Relaxed structures: R-3m NaN3(01-12) on I-4 Cu2ZnSnS4(100)

3 cells of NaN3(01-12) on 1 of Cu2ZnSnS4(100), with [01-1-1] along [010]; the film is strained by +1.1% and −1.6% in the plane and +1.0% along its normal. The learned potential PET-MAD placed the film on the substrate, for up to three pairs of terminations. DFT then relaxed up to 6 Å on each side of the interface, with the rest of the substrate held and the rest of the film rigid, and the same atoms of each slab alone.

The interface (18 Cu, 63 N, 21 Na, 36 S, 9 Sn and 9 Zn atoms), relaxed in r2SCAN+rVV10:
156
Lattice="5.3958 0 0 0 10.7689 0 0 0 60.48" pbc="T T F"
S 1.429 9.623 7.896
S 3.938 6.584 7.96
Sn 2.661 8.156 9.209
Cu 0.255 10.191 9.602
Zn 5.148 5.97 9.66
Cu 2.686 2.675 10.427
S 1.24 1.166 10.753
S 4.138 4.163 10.805
S 1.423 6.748 10.903
S 4.058 9.38 10.884
Cu 2.729 5.372 12.18
Cu 0.019 8.05 12.164
Zn 2.709 10.719 12.178
Sn 0.029 2.676 12.269
S 4.102 6.687 13.48
S 1.262 9.462 13.518
S 3.975 1.28 13.643
S 1.463 4.11 13.614
Cu 0 0 14.906
Cu 2.698 2.692 14.906
Zn 0 5.385 14.906
Sn 2.698 8.077 14.906
S 1.393 1.3 16.177
S 3.968 4.085 16.212
S 1.305 6.684 16.334
S 4.125 9.469 16.299
Zn 2.698 0 17.604
Sn 0 2.692 17.604
Cu 2.698 5.385 17.604
Cu 0 8.077 17.604
S 4.091 6.684 18.875
S 1.27 9.469 18.909
S 4.003 1.3 19.032
S 1.428 4.085 18.997
Cu 0 0 20.302
Cu 2.698 2.692 20.302
Zn 0 5.385 20.302
Sn 2.698 8.077 20.302
S 1.393 1.3 21.573
S 3.968 4.085 21.607
S 1.305 6.684 21.73
S 4.125 9.469 21.695
Zn 2.698 0 23
Sn 0 2.692 23
Cu 2.698 5.385 23
Cu 0 8.077 23
S 4.091 6.684 24.27
S 1.27 9.469 24.305
S 4.003 1.3 24.428
S 1.428 4.085 24.393
Cu 0 0 25.698
Cu 2.698 2.692 25.698
Zn 0 5.385 25.698
Sn 2.698 8.077 25.698
S 1.368 1.319 26.977
S 3.949 4.093 26.995
S 1.309 6.661 27.121
S 4.142 9.482 27.071
Zn 2.733 0.044 28.373
Sn 5.342 2.696 28.405
Cu 2.631 5.303 28.429
Cu 0.003 8.069 28.382
S 4.022 6.702 29.583
S 1.377 9.432 29.596
S 3.935 1.365 29.921
S 1.421 3.973 29.867
Cu 5.143 10.446 30.642
Zn 0.355 5.841 30.704
Cu 2.347 2.361 31.198
Sn 2.78 8.168 31.177
S 1.51 6.604 32.424
S 4.308 9.425 32.399
N 1.869 2.095 33.06
N 0.812 2.017 33.602
N 5.202 1.929 34.184
Na 3.356 3.622 34.62
N 1.802 9.153 34.688
Na 3.508 10.745 34.652
Na 3.316 7.244 34.876
N 4.813 5.384 35.144
N 0.709 9.052 35.083
N 1.756 5.235 35.172
N 0.595 5.305 35.156
N 4.995 8.955 35.461
N 3.033 0.14 37.121
N 3.023 3.368 37.157
N 2.944 7.214 37.347
N 1.969 3.498 37.649
Na 4.53 5.387 37.649
N 1.997 0.108 37.665
Na 4.576 8.988 37.748
Na 4.692 1.8 37.766
N 1.869 7.191 37.804
N 0.905 3.638 38.134
N 0.954 0.074 38.21
N 0.785 7.168 38.263
N 3.935 1.589 40.015
N 3.935 5.178 40.015
N 3.935 8.768 40.015
Na 0.363 0.265 40.634
N 3.064 2.068 40.639
Na 0.363 3.854 40.634
N 3.064 5.657 40.639
Na 0.363 7.444 40.634
N 3.064 9.247 40.639
N 2.193 2.546 41.263
N 2.193 6.136 41.263
N 2.193 9.726 41.263
N 5.067 3.383 42.896
N 5.067 6.973 42.896
N 5.067 10.563 42.896
N 4.196 0.273 43.52
Na 1.496 2.059 43.515
N 4.196 3.863 43.52
Na 1.496 5.649 43.515
N 4.196 7.452 43.52
Na 1.496 9.239 43.515
N 3.325 0.751 44.144
N 3.325 4.341 44.144
N 3.325 7.931 44.144
N 0.803 1.589 45.777
N 0.803 5.178 45.777
N 0.803 8.768 45.777
Na 2.628 0.265 46.396
N 5.328 2.068 46.401
Na 2.628 3.854 46.396
N 5.328 5.657 46.401
Na 2.628 7.444 46.396
N 5.328 9.247 46.401
N 4.458 2.546 47.025
N 4.458 6.136 47.025
N 4.458 9.726 47.025
N 2.087 0.533 48.779
N 2.087 4.123 48.779
N 2.087 7.713 48.779
N 1.028 0.567 49.285
N 1.028 4.157 49.285
N 1.028 7.747 49.285
Na 3.732 2.371 49.353
Na 3.732 5.961 49.353
Na 3.732 9.551 49.353
N 5.37 0.602 49.789
N 5.37 4.192 49.789
N 5.37 7.781 49.789
N 3.213 2.389 51.822
N 3.213 5.978 51.822
N 3.213 9.568 51.822
Na 4.833 0.596 52.166
N 2.097 2.389 52.205
Na 4.833 4.185 52.166
N 2.097 5.978 52.205
Na 4.833 7.775 52.166
N 2.097 9.568 52.205
N 0.996 2.389 52.587
N 0.996 5.979 52.587
N 0.996 9.568 52.587

The strained slab of R-3m NaN3(01-12) alone (63 N and 21 Na atoms), relaxed in r2SCAN+rVV10:
84
Lattice="5.3958 0 0 0 10.7689 0 0 0 32" pbc="T T F"
N 1.974 1.766 6.925
N 1.974 5.355 6.927
N 1.974 8.945 6.925
N 0.874 1.771 7.313
N 0.874 5.361 7.314
N 0.874 8.951 7.313
Na 3.533 3.565 7.359
Na 3.533 7.156 7.359
Na 3.534 10.745 7.359
N 5.154 1.777 7.698
N 5.153 5.367 7.697
N 5.154 8.956 7.698
N 3.005 3.555 9.722
N 3.005 7.146 9.722
N 3.005 10.735 9.722
N 1.951 0.005 10.229
Na 4.642 1.795 10.175
N 1.951 3.595 10.229
Na 4.642 5.385 10.175
N 1.951 7.185 10.229
Na 4.642 8.974 10.175
N 0.892 0.046 10.737
N 0.892 3.636 10.737
N 0.892 7.225 10.737
N 3.928 1.616 12.499
N 3.928 5.205 12.499
N 3.928 8.795 12.499
Na 0.356 0.292 13.118
N 3.057 2.095 13.123
Na 0.356 3.881 13.118
N 3.057 5.685 13.123
Na 0.356 7.471 13.118
N 3.057 9.274 13.123
N 2.186 2.573 13.747
N 2.186 6.163 13.747
N 2.186 9.753 13.747
N 5.06 3.41 15.38
N 5.06 7 15.38
N 5.06 10.59 15.38
N 4.189 0.3 16.004
Na 1.488 2.087 15.998
N 4.189 3.89 16.004
Na 1.488 5.676 15.998
N 4.189 7.479 16.004
Na 1.488 9.266 15.998
N 3.318 0.778 16.628
N 3.318 4.368 16.628
N 3.318 7.958 16.628
N 0.796 1.616 18.261
N 0.796 5.205 18.261
N 0.796 8.795 18.261
Na 2.621 0.292 18.879
N 5.321 2.095 18.884
Na 2.621 3.881 18.879
N 5.321 5.685 18.884
Na 2.621 7.471 18.879
N 5.321 9.274 18.884
N 4.45 2.573 19.509
N 4.45 6.163 19.509
N 4.45 9.753 19.509
N 2.08 0.56 21.263
N 2.08 4.15 21.263
N 2.08 7.74 21.263
N 1.021 0.594 21.769
Na 3.725 2.398 21.836
N 1.021 4.184 21.769
Na 3.725 5.988 21.836
N 1.021 7.774 21.769
Na 3.725 9.578 21.836
N 5.363 0.629 22.272
N 5.363 4.219 22.272
N 5.363 7.809 22.272
N 3.205 2.416 24.305
N 3.205 6.005 24.305
N 3.205 9.595 24.305
Na 4.826 0.623 24.65
Na 4.826 4.212 24.65
Na 4.826 7.802 24.65
N 2.09 2.416 24.689
N 2.09 6.005 24.689
N 2.09 9.595 24.689
N 0.989 2.416 25.07
N 0.989 6.006 25.07
N 0.989 9.595 25.07

The interface (18 Cu, 63 N, 21 Na, 36 S, 9 Sn and 9 Zn atoms), relaxed in r2SCAN+rVV10:
156
Lattice="5.3958 0 0 0 10.7689 0 0 0 57.6" pbc="T T F"
S 1.843 4.797 6.575
S 3.369 6.274 6.679
Sn 2.123 8.341 7.789
Zn 5.387 5.524 7.964
Cu 2.264 3.329 8.164
Cu 0.347 10.395 8.554
S 1.499 1.409 9.097
S 4.068 4.079 9.25
S 4.008 9.297 9.262
S 1.252 6.74 9.473
Cu 2.706 5.37 10.568
Zn 2.773 10.751 10.561
Sn 0.036 2.68 10.652
Cu 5.345 8.118 10.715
S 4.066 6.667 11.919
S 1.294 9.521 11.93
S 4.011 1.289 12.046
S 1.458 4.083 12.028
Cu 0 0 13.325
Cu 2.698 2.692 13.325
Zn 0 5.385 13.325
Sn 2.698 8.077 13.325
S 1.393 1.3 14.595
S 3.968 4.085 14.63
S 4.125 9.469 14.718
S 1.305 6.684 14.752
Zn 2.698 0 16.023
Sn 0 2.692 16.023
Cu 2.698 5.385 16.023
Cu 0 8.077 16.023
S 4.091 6.684 17.293
S 1.27 9.469 17.328
S 1.428 4.085 17.416
S 4.003 1.3 17.45
Cu 0 0 18.721
Cu 2.698 2.692 18.721
Zn 0 5.385 18.721
Sn 2.698 8.077 18.721
S 1.393 1.3 19.991
S 3.968 4.085 20.026
S 1.305 6.684 20.148
S 4.125 9.469 20.113
Zn 2.698 0 21.419
Sn 0 2.692 21.419
Cu 2.698 5.385 21.419
Cu 0 8.077 21.419
S 4.091 6.684 22.689
S 1.27 9.469 22.724
S 4.003 1.3 22.846
S 1.428 4.085 22.811
Cu 0 0 24.116
Cu 2.698 2.692 24.116
Zn 0 5.385 24.116
Sn 2.698 8.077 24.116
S 1.397 1.275 25.387
S 3.925 4.104 25.418
S 1.315 6.685 25.532
S 4.114 9.502 25.516
Sn 5.344 2.664 26.748
Cu 0.041 8.127 26.779
Cu 2.702 5.442 26.873
Zn 2.604 10.695 26.86
S 4.144 6.773 28.04
S 1.315 4.083 28.122
S 1.429 9.256 28.218
S 3.879 1.379 28.304
Cu 5.308 10.629 28.798
Cu 3.052 3.223 29.209
Zn 0.005 5.473 29.468
Sn 3.235 8.289 29.818
S 3.496 4.68 30.754
S 1.935 6.146 30.764
N 0.203 0.689 32.648
N 0.213 7.905 32.788
N 0.296 4.197 32.997
N 1.279 0.707 33.105
Na 4.038 2.509 33.268
Na 4.068 6.045 33.333
N 1.287 7.923 33.256
Na 4.036 9.701 33.262
N 1.37 4.241 33.451
N 2.368 0.724 33.561
N 2.379 7.928 33.697
N 2.462 4.294 33.889
N 4.626 9.714 35.614
N 4.632 2.453 35.65
N 4.656 6.141 35.678
Na 2.958 0.694 36.104
Na 2.986 7.879 36.134
N 0.28 2.447 36.181
Na 3.022 4.273 36.194
N 0.307 6.098 36.201
N 0.271 9.676 36.151
N 1.327 2.441 36.714
N 1.357 6.053 36.727
N 1.314 9.635 36.689
N 3.699 0.909 38.462
N 3.699 4.499 38.462
N 3.699 8.089 38.462
N 4.57 0.43 39.086
Na 1.875 2.233 39.081
N 4.57 4.02 39.086
Na 1.875 5.823 39.081
N 4.57 7.609 39.086
Na 1.875 9.412 39.081
N 0.045 3.541 39.71
N 0.045 7.131 39.71
N 0.045 10.721 39.71
N 2.567 2.704 41.343
N 2.567 6.294 41.343
N 2.567 9.884 41.343
Na 0.743 0.438 41.962
N 3.438 2.225 41.967
Na 0.743 4.028 41.962
N 3.438 5.815 41.967
Na 0.743 7.618 41.962
N 3.438 9.404 41.967
N 4.309 1.746 42.591
N 4.309 5.336 42.591
N 4.309 8.926 42.591
N 1.435 0.909 44.224
N 1.435 4.499 44.224
N 1.435 8.089 44.224
N 2.306 0.43 44.848
Na 5.006 2.233 44.843
N 2.306 4.02 44.848
Na 5.006 5.823 44.843
N 2.306 7.609 44.848
Na 5.006 9.412 44.843
N 3.176 3.541 45.472
N 3.176 7.131 45.472
N 3.176 10.721 45.472
N 0.151 1.965 47.227
N 0.151 5.554 47.227
N 0.151 9.144 47.227
N 1.21 1.931 47.732
N 1.21 5.52 47.732
N 1.21 9.11 47.732
Na 3.902 0.127 47.8
Na 3.902 3.716 47.8
Na 3.902 7.306 47.8
N 2.264 1.896 48.236
N 2.264 5.485 48.236
N 2.264 9.075 48.236
N 4.421 0.109 50.269
N 4.421 3.699 50.269
N 4.421 7.289 50.269
Na 2.801 1.902 50.613
Na 2.801 5.492 50.613
Na 2.801 9.082 50.613
N 0.141 0.109 50.652
N 0.141 3.699 50.652
N 0.141 7.288 50.652
N 1.243 0.109 51.034
N 1.243 3.699 51.034
N 1.243 7.288 51.034
